Relaxed structures from a DFT study of the coincidence interface of tetragonal MoSi2(110) with Ru(0001)

They can include metastable forms and reference structures, such as a clean host or a free molecule. Learned potentials proposed many of the starting structures, and made any amorphous part.

A slab (Mo42Ru76Si84), relaxed in r2SCAN with the first 40 atoms held:
202
Lattice="11.2827 3.9183 0 2.2264 11.755 0 0 0 33.1627" pbc="T T F"
Ru 4.517 6.763 12.845
Ru 7.718 11.385 12.834
Ru 11.174 4.046 12.854
Ru 8.414 4.146 12.91
Ru 5.794 4.339 12.939
Ru 3.049 4.601 12.912
Ru 10.044 6.391 12.946
Ru 10.327 11.201 12.926
Ru 9.198 13.716 12.937
Ru 4.152 2.087 13.036
Ru 1.459 2.294 12.964
Ru 1.868 7.049 12.963
Ru 11.603 8.72 12.986
Ru 8.821 8.961 12.979
Ru 7.291 6.722 13.077
Ru 6.128 9.218 13.136
Ru 3.401 9.275 13.065
Ru 4.854 11.588 13.095
Ru 11.992 13.379 13.119
Si 4.746 4.825 15.07
Si 9.343 4.796 15.06
Si 2.537 6.048 15.106
Si 11.501 6.079 15.096
Si 4.74 10 15.107
Si 9.266 10.03 15.112
Si 9.257 12.56 15.067
Si 2.49 0.957 15.188
Mo 4.809 7.426 15.226
Si 2.464 8.647 15.174
Si 7.117 8.63 15.195
Mo 2.495 11.251 15.231
Mo 6.958 11.342 15.233
Mo 11.532 11.267 15.239
Si 4.84 2.19 15.291
Mo 2.497 3.477 15.252
Mo 7.038 3.479 15.29
Si 7.064 5.976 15.292
Mo 9.29 7.379 15.273
Si 11.446 14.008 15.289
Si 11.501 8.676 15.387
Ru 1.372 0.728 6.724
Ru 5.629 2.795 6.72
Ru 2.915 2.998 6.72
Ru 9.908 4.867 6.734
Ru 7.189 5.074 6.724
Ru 4.446 5.257 6.73
Ru 1.713 5.476 6.718
Ru 11.454 7.126 6.719
Ru 8.714 7.33 6.723
Ru 5.988 7.539 6.725
Ru 3.258 7.752 6.724
Ru 10.261 9.6 6.72
Ru 7.519 9.809 6.722
Ru 4.792 10.015 6.713
Ru 2.055 10.222 6.724
Ru 11.799 11.878 6.719
Ru 9.08 12.078 6.733
Ru 6.334 12.279 6.725
Ru 10.612 14.333 6.722
Ru 11.23 3.955 8.746
Ru 3.003 4.573 8.737
Ru 10.029 6.459 8.741
Ru 4.568 6.86 8.745
Ru 11.568 8.708 8.736
Ru 8.835 8.915 8.749
Ru 6.09 9.122 8.749
Ru 3.37 9.336 8.743
Ru 10.392 11.17 8.738
Ru 4.909 11.585 8.747
Ru 9.182 13.672 8.75
Ru 4.211 2.101 8.752
Ru 1.478 2.312 8.751
Ru 8.477 4.163 8.757
Ru 5.771 4.367 8.75
Ru 7.293 6.658 8.757
Ru 1.828 7.059 8.75
Ru 7.627 11.384 8.751
Ru 11.924 13.449 8.756
Ru 2.901 2.998 10.846
Ru 9.894 4.87 10.792
Ru 4.449 5.239 10.781
Ru 9.09 12.091 10.785
Ru 1.384 0.716 10.861
Ru 5.611 2.78 10.88
Ru 7.177 5.116 10.883
Ru 1.711 5.489 10.88
Ru 11.46 7.129 10.887
Ru 8.719 7.341 10.859
Ru 5.988 7.551 10.884
Ru 3.258 7.77 10.854
Ru 10.256 9.591 10.891
Ru 7.503 9.786 10.864
Ru 4.789 10.014 10.873
Ru 2.06 10.215 10.892
Ru 11.8 11.87 10.852
Ru 6.318 12.282 10.885
Ru 10.646 14.31 10.881
Si 3.655 6.744 17.433
Si 5.88 10.653 17.439
Si 3.61 11.944 17.444
Si 8.12 11.955 17.439
Mo 3.637 1.513 17.471
Si 1.382 2.814 17.466
Si 5.925 2.826 17.494
Si 3.641 4.119 17.456
Si 8.167 4.116 17.463
Mo 1.394 5.431 17.479
Mo 5.893 5.432 17.484
Mo 10.423 5.418 17.487
Si 8.168 6.733 17.48
Si 5.895 8.04 17.461
Si 10.381 8.024 17.514
Mo 3.636 9.336 17.464
Mo 8.138 9.357 17.469
Si 10.404 10.654 17.457
Si 12.649 11.949 17.46
Mo 10.393 13.242 17.476
Si 12.667 14.565 17.472
Si 4.764 2.152 19.731
Mo 2.516 3.466 19.735
Mo 7.036 3.464 19.738
Si 4.78 4.778 19.736
Si 9.301 4.774 19.73
Si 2.506 6.075 19.739
Si 7.014 6.071 19.73
Si 11.533 6.067 19.727
Mo 4.765 7.383 19.736
Mo 9.278 7.385 19.742
Si 2.515 8.694 19.721
Si 7.027 8.701 19.725
Si 11.552 8.698 19.735
Si 4.747 9.988 19.72
Si 9.261 9.994 19.732
Mo 2.496 11.298 19.735
Mo 7.009 11.304 19.731
Mo 11.53 11.299 19.736
Si 4.756 12.611 19.731
Si 9.274 12.61 19.732
Si 11.511 13.902 19.725
Mo 3.649 1.504 21.994
Si 1.395 2.814 21.995
Si 5.913 2.813 21.996
Si 3.636 4.113 21.997
Si 8.155 4.113 21.998
Mo 1.382 5.423 21.996
Mo 5.899 5.422 21.995
Mo 10.416 5.423 21.994
Si 3.645 6.735 21.997
Si 8.159 6.732 22
Si 5.884 8.031 21.993
Si 10.402 8.032 21.999
Mo 3.63 9.341 21.992
Mo 8.146 9.341 21.994
Si 5.89 10.651 21.992
Si 10.409 10.652 21.995
Si 3.615 11.948 21.996
Si 8.131 11.949 21.993
Si 12.651 11.95 21.993
Mo 10.394 13.259 21.993
Si 12.657 14.568 21.993
Mo 2.516 3.463 24.241
Mo 7.033 3.463 24.241
Mo 4.764 7.381 24.24
Mo 9.281 7.381 24.242
Mo 2.494 11.299 24.239
Mo 7.012 11.299 24.24
Mo 11.53 11.3 24.24
Si 4.762 2.147 24.278
Si 4.788 4.778 24.279
Si 9.305 4.778 24.279
Si 2.493 6.066 24.279
Si 7.01 6.066 24.28
Si 11.527 6.066 24.279
Si 2.518 8.697 24.277
Si 7.035 8.697 24.278
Si 11.553 8.697 24.28
Si 4.741 9.984 24.277
Si 9.258 9.985 24.278
Si 4.765 12.615 24.278
Si 9.283 12.615 24.277
Si 11.506 13.902 24.278
Mo 3.651 1.503 26.432
Mo 1.381 5.422 26.433
Mo 5.899 5.422 26.433
Mo 10.417 5.42 26.433
Mo 3.63 9.34 26.431
Mo 8.147 9.34 26.432
Mo 10.394 13.258 26.431
Si 1.418 2.827 26.514
Si 5.935 2.827 26.514
Si 3.614 4.098 26.514
Si 8.131 4.098 26.514
Si 3.666 6.745 26.514
Si 8.184 6.745 26.515
Si 5.862 8.017 26.514
Si 10.38 8.016 26.515
Si 5.914 10.663 26.512
Si 10.432 10.663 26.513
Si 3.593 11.935 26.512
Si 8.11 11.936 26.512
Si 12.627 11.936 26.513
Si 12.68 14.581 26.513

A slab (Mo42Ru76Si84), relaxed in r2SCAN with the first 40 atoms held:
202
Lattice="11.2827 3.9183 0 2.2264 11.755 0 0 0 33.0411" pbc="T T F"
Ru 11.174 4.046 15.103
Ru 4.517 6.763 15.094
Ru 7.718 11.385 15.083
Ru 1.459 2.294 15.213
Ru 8.414 4.146 15.158
Ru 5.794 4.339 15.188
Ru 3.049 4.601 15.161
Ru 10.044 6.391 15.195
Ru 1.868 7.049 15.211
Ru 11.603 8.72 15.234
Ru 8.821 8.961 15.228
Ru 10.327 11.201 15.174
Ru 9.198 13.716 15.186
Ru 4.152 2.087 15.285
Ru 7.291 6.722 15.326
Ru 3.401 9.275 15.314
Ru 4.854 11.588 15.343
Ru 6.128 9.218 15.384
Ru 11.992 13.379 15.367
Si 4.746 4.825 17.319
Si 9.343 4.796 17.309
Si 11.501 6.079 17.345
Si 9.257 12.56 17.316
Si 2.49 0.957 17.436
Si 2.537 6.048 17.355
Si 2.464 8.647 17.422
Si 7.117 8.63 17.444
Si 4.74 10 17.356
Si 9.266 10.03 17.36
Si 4.84 2.19 17.54
Mo 2.497 3.477 17.5
Mo 7.038 3.479 17.539
Si 7.064 5.976 17.54
Mo 4.809 7.426 17.475
Mo 9.29 7.379 17.522
Mo 2.495 11.251 17.479
Mo 6.958 11.342 17.481
Mo 11.532 11.267 17.488
Si 11.446 14.008 17.537
Si 11.501 8.676 17.636
Si 8.926 12.006 6.192
Si 2.332 2.107 6.619
Mo 11.191 5.493 6.639
Si 6.975 7.38 6.642
Si 10.654 10.294 6.578
Si 7.242 2.64 6.732
Si 3.66 4.239 6.74
Si 10.015 7.724 6.737
Si 2.645 9.022 6.689
Mo 8.291 9.502 6.736
Si 6.521 11.327 6.671
Mo 4.811 1.971 6.771
Mo 1.154 4.418 6.799
Mo 6.158 4.886 6.784
Mo 5.142 9.257 6.755
Mo 11.384 12.795 6.753
Si 12.306 15.062 6.844
Si 8.646 5.501 6.919
Si 4.59 6.798 6.943
Si 3.663 11.318 6.861
Si 1.726 6.809 6.97
Ru 3.242 7.708 8.726
Ru 9.088 12.072 8.728
Ru 2.915 3.015 8.813
Ru 8.646 7.295 8.754
Ru 10.277 9.549 8.821
Ru 2.059 10.19 8.838
Ru 1.333 0.76 8.922
Ru 5.677 2.815 8.915
Ru 9.945 4.842 8.95
Ru 11.45 7.009 8.886
Ru 5.987 7.531 8.926
Ru 7.471 9.842 8.944
Ru 4.797 10.058 8.949
Ru 10.637 14.297 8.92
Ru 7.196 5.05 8.99
Ru 4.485 5.241 8.957
Ru 1.734 5.43 9.004
Ru 11.77 11.798 8.969
Ru 6.331 12.291 8.954
Ru 4.223 2.111 11.046
Ru 1.49 2.328 11.026
Ru 11.245 3.933 11.025
Ru 3.023 4.561 11.033
Ru 10.002 6.473 10.997
Ru 7.315 6.671 11.024
Ru 4.556 6.857 11.034
Ru 11.554 8.701 11.029
Ru 8.825 8.907 10.998
Ru 3.371 9.326 11.023
Ru 10.349 11.131 10.967
Ru 7.642 11.404 10.996
Ru 11.94 13.419 11.039
Ru 9.193 13.661 10.984
Ru 8.484 4.13 11.076
Ru 5.781 4.374 11.08
Ru 1.865 7.066 11.072
Ru 6.058 9.126 11.06
Ru 4.909 11.618 11.077
Ru 9.902 4.874 13.039
Ru 9.092 12.088 13.026
Ru 1.375 0.723 13.118
Ru 5.621 2.77 13.138
Ru 2.905 2.998 13.111
Ru 7.19 5.122 13.143
Ru 4.451 5.242 13.061
Ru 1.711 5.484 13.126
Ru 11.454 7.129 13.13
Ru 8.722 7.346 13.113
Ru 5.987 7.548 13.141
Ru 3.267 7.768 13.115
Ru 10.245 9.589 13.137
Ru 7.516 9.795 13.102
Ru 4.783 10.023 13.136
Ru 2.065 10.213 13.147
Ru 11.786 11.855 13.102
Ru 6.328 12.278 13.141
Ru 10.649 14.293 13.137
Mo 3.637 1.514 19.717
Si 1.381 2.816 19.716
Si 5.924 2.827 19.745
Si 3.641 4.121 19.707
Si 8.168 4.117 19.714
Mo 1.395 5.433 19.727
Mo 5.894 5.433 19.731
Mo 10.424 5.419 19.732
Si 3.654 6.744 19.685
Si 8.168 6.733 19.73
Si 5.895 8.042 19.713
Mo 3.637 9.339 19.71
Mo 8.138 9.359 19.713
Si 5.879 10.655 19.69
Si 10.404 10.655 19.707
Si 3.611 11.947 19.696
Si 8.122 11.957 19.69
Si 12.651 11.95 19.709
Mo 10.393 13.245 19.723
Si 12.666 14.566 19.722
Si 10.383 8.026 19.764
Si 4.767 2.157 21.98
Mo 2.516 3.469 21.981
Mo 7.036 3.466 21.984
Si 4.777 4.778 21.984
Si 9.298 4.775 21.979
Si 2.509 6.08 21.987
Si 7.017 6.076 21.978
Si 11.536 6.071 21.975
Mo 4.766 7.386 21.981
Mo 9.279 7.388 21.987
Si 2.512 8.695 21.968
Si 7.025 8.701 21.973
Si 11.549 8.698 21.984
Si 4.751 9.993 21.968
Si 9.265 9.998 21.98
Mo 2.496 11.301 21.98
Mo 7.01 11.307 21.976
Mo 11.53 11.302 21.981
Si 4.753 12.612 21.98
Si 9.271 12.611 21.981
Si 11.514 13.907 21.973
Mo 3.65 1.508 24.225
Mo 1.383 5.427 24.227
Mo 5.9 5.425 24.226
Mo 10.417 5.427 24.224
Mo 3.63 9.345 24.221
Mo 8.147 9.345 24.224
Mo 10.395 13.263 24.224
Si 1.405 2.823 24.262
Si 5.922 2.822 24.263
Si 3.628 4.111 24.263
Si 8.147 4.111 24.265
Si 3.654 6.743 24.262
Si 8.169 6.741 24.267
Si 5.876 8.03 24.259
Si 10.393 8.031 24.266
Si 5.9 10.66 24.258
Si 10.419 10.66 24.262
Si 3.606 11.947 24.261
Si 8.122 11.947 24.26
Si 12.642 11.949 24.259
Si 12.667 14.578 24.259
Mo 2.517 3.467 26.417
Mo 7.034 3.466 26.417
Mo 4.765 7.387 26.415
Mo 9.282 7.386 26.419
Mo 2.495 11.304 26.414
Mo 7.012 11.304 26.414
Mo 11.53 11.305 26.415
Si 4.749 2.144 26.497
Si 4.801 4.791 26.498
Si 9.319 4.791 26.499
Si 2.481 6.064 26.499
Si 6.997 6.062 26.5
Si 11.515 6.063 26.497
Si 2.532 8.71 26.493
Si 7.048 8.709 26.496
Si 11.567 8.71 26.499
Si 4.728 9.981 26.493
Si 9.244 9.981 26.496
Si 4.779 12.627 26.496
Si 9.297 12.626 26.496
Si 11.494 13.899 26.496
